Relaxed structures: P-62m Pd2Si(11-21) on P42/mnm ZnF2(101)

1 cell of Pd2Si(11-21) on 2 of ZnF2(101), with [2-1-1-3] along [1-1-1]; the film is strained by +0.6% and −1.6% in the plane and +0.5% along its normal. The learned potential PET-MAD placed the film on the substrate, for up to three pairs of terminations. DFT then relaxed up to 6 Å on each side of the interface, with the rest of the substrate held and the rest of the film rigid, and the same atoms of each slab alone.

The interface (56 F, 30 Pd, 15 Si and 28 Zn atoms), relaxed in r2SCAN+rVV10:
129
Lattice="4.683 5.6338 0 -4.683 5.6338 0 0 0 43.2" pbc="T T F"
F 1.398 3.614 6.961
F -3.743 6.431 6.963
F 0.94 6.431 6.963
F 1.398 9.248 6.961
Zn -2.488 7.685 7.747
Zn 2.195 7.685 7.747
Zn 0.143 4.866 7.75
Zn 0.143 10.5 7.75
F -0.928 3.182 8.42
F -1.415 6.003 8.42
F 3.268 6.003 8.42
F -0.928 8.816 8.42
F 1.424 1.882 9.592
F -3.766 4.696 9.592
F 0.917 4.696 9.592
F 1.424 7.516 9.592
Zn -0.036 3.054 10.288
Zn -2.308 5.872 10.287
Zn 2.375 5.872 10.287
Zn -0.036 8.688 10.288
F -0.918 1.421 11.082
F -1.424 4.24 11.081
F 3.259 4.24 11.081
F -0.918 7.055 11.082
F 0.923 2.969 12.112
F -3.265 5.786 12.112
F 1.418 5.786 12.112
F 0.923 8.603 12.112
Zn 0 1.331 12.9
Zn -2.341 4.148 12.9
Zn 2.341 4.148 12.9
Zn 0 6.965 12.9
F -1.418 2.51 13.688
F -0.923 5.327 13.688
F 3.759 5.327 13.688
F -1.418 8.143 13.688
F 0.923 1.228 14.715
F -3.265 4.045 14.715
F 1.418 4.045 14.715
F 0.923 6.862 14.715
Zn 0 5.224 15.504
Zn -2.341 8.04 15.504
Zn 2.341 8.04 15.504
Zn 0 10.857 15.504
F -0.923 3.585 16.292
F -1.418 6.402 16.292
F 3.265 6.402 16.292
F -0.923 9.219 16.292
F 1.418 2.304 17.319
F -3.76 5.121 17.319
F 0.923 5.121 17.319
F 1.418 7.938 17.319
Zn 0 3.482 18.107
Zn -2.341 6.299 18.107
Zn 2.342 6.299 18.107
Zn 0 9.116 18.107
F -0.924 1.844 18.895
F -1.418 4.661 18.895
F 3.265 4.661 18.895
F -0.923 7.478 18.895
F 0.893 3.408 19.947
F -3.212 6.225 19.948
F 1.438 6.207 19.94
F 0.881 9.049 19.943
Zn -0.01 1.765 20.741
Zn -2.34 4.535 20.731
Zn 2.411 4.534 20.681
Zn -0.042 7.384 20.675
F 3.93 5.645 21.392
F -1.49 2.886 21.52
F -0.857 5.683 21.473
F -1.534 8.466 21.486
F 1.564 4.555 22.524
F 0.815 7.362 22.5
F 0.946 1.681 22.594
F -3.083 4.576 22.671
Zn 0.14 5.626 23.186
Zn -0.001 0.012 23.314
Zn 2.292 2.903 23.426
Zn 2.138 8.442 23.479
F 3.087 6.691 23.723
F -0.691 9.516 23.81
F -0.625 3.845 23.884
F -1.204 6.788 24.084
Si -0.703 3.44 25.614
Si -1.326 7.068 25.853
Pd 1.682 3.143 25.981
Pd 2.031 7.767 26.041
Pd -0.078 1.03 26.07
Pd -2.525 4.989 26.246
Pd -0.293 9.307 26.181
Pd 0.232 5.41 26.659
Si 2.675 5.352 26.664
Si -3.266 7.127 27.892
Si 1.288 9.027 27.982
Pd -0.585 2.94 28.259
Pd -0.697 7.522 28.277
Pd 2.03 3.83 28.617
Pd 4.41 5.372 28.592
Pd 1.968 6.739 28.612
Pd -2.224 5.25 29.044
Si 0.155 5.244 29.146
Si -1.186 1.525 30.389
Si -1.211 9.028 30.448
Pd 1.364 1.815 30.496
Pd 1.35 8.74 30.504
Pd -0.593 3.783 30.961
Pd 1.803 5.271 31.014
Pd -0.589 6.77 30.96
Si -2.411 5.277 31.518
Pd -0.151 10.906 31.479
Si 1.032 3.395 32.677
Si 1.034 7.159 32.677
Pd -1.073 1.88 32.959
Pd -1.07 8.668 32.966
Pd -3.063 3.777 33.297
Pd -3.067 6.775 33.295
Pd -0.675 5.28 33.384
Pd 2.075 5.276 33.745
Si -0.219 10.911 33.953
Pd 0.909 3.106 35.155
Si -1.678 7.181 35.246
Pd 0.906 7.447 35.157
Si -1.68 3.373 35.253
Pd -3.24 5.278 35.664
Pd 3.619 6.741 35.719
Pd -1.062 9.448 35.721
Pd -0.546 5.275 36.177
Si 1.777 5.276 36.152

The strained slab of P-62m Pd2Si(11-21) alone (30 Pd and 15 Si atoms), relaxed in r2SCAN+rVV10:
45
Lattice="4.683 5.6338 0 -4.683 5.6338 0 0 0 24" pbc="T T F"
Pd 1.476 2.969 6.871
Si -1.228 3.307 6.864
Si -1.235 7.206 6.87
Pd 1.481 7.547 6.871
Pd -2.765 5.255 7.147
Pd -0.517 1.074 7.234
Pd -0.518 9.438 7.225
Si 2.331 5.255 7.346
Pd -0.043 5.259 7.632
Si -3.346 7.098 8.809
Si 1.35 9.052 8.805
Pd -0.643 2.989 9.273
Pd -0.631 7.537 9.271
Pd 2.013 3.805 9.467
Pd 2.022 6.705 9.468
Pd -0.256 10.878 9.644
Pd -2.2 5.265 9.958
Si 0.187 5.261 10.095
Si -1.192 1.5 11.323
Si -1.193 9.019 11.321
Pd 1.37 1.801 11.393
Pd 1.375 8.719 11.389
Pd -0.585 3.768 11.896
Pd 1.812 5.257 11.948
Pd -0.58 6.756 11.895
Pd -0.142 10.892 12.414
Si -2.402 5.263 12.452
Si 1.041 3.381 13.611
Si 1.043 7.145 13.611
Pd -1.064 1.866 13.893
Pd -1.061 8.653 13.901
Pd -3.054 3.763 14.231
Pd -3.058 6.761 14.229
Pd -0.666 5.266 14.318
Pd 2.084 5.262 14.679
Si -0.21 10.897 14.887
Pd 0.918 3.092 16.09
Pd 0.914 7.433 16.092
Si -1.671 3.359 16.187
Si -1.669 7.167 16.18
Pd -3.231 5.264 16.598
Pd 3.628 6.727 16.654
Pd -1.053 9.434 16.655
Pd -0.537 5.261 17.111
Si 1.786 5.261 17.086
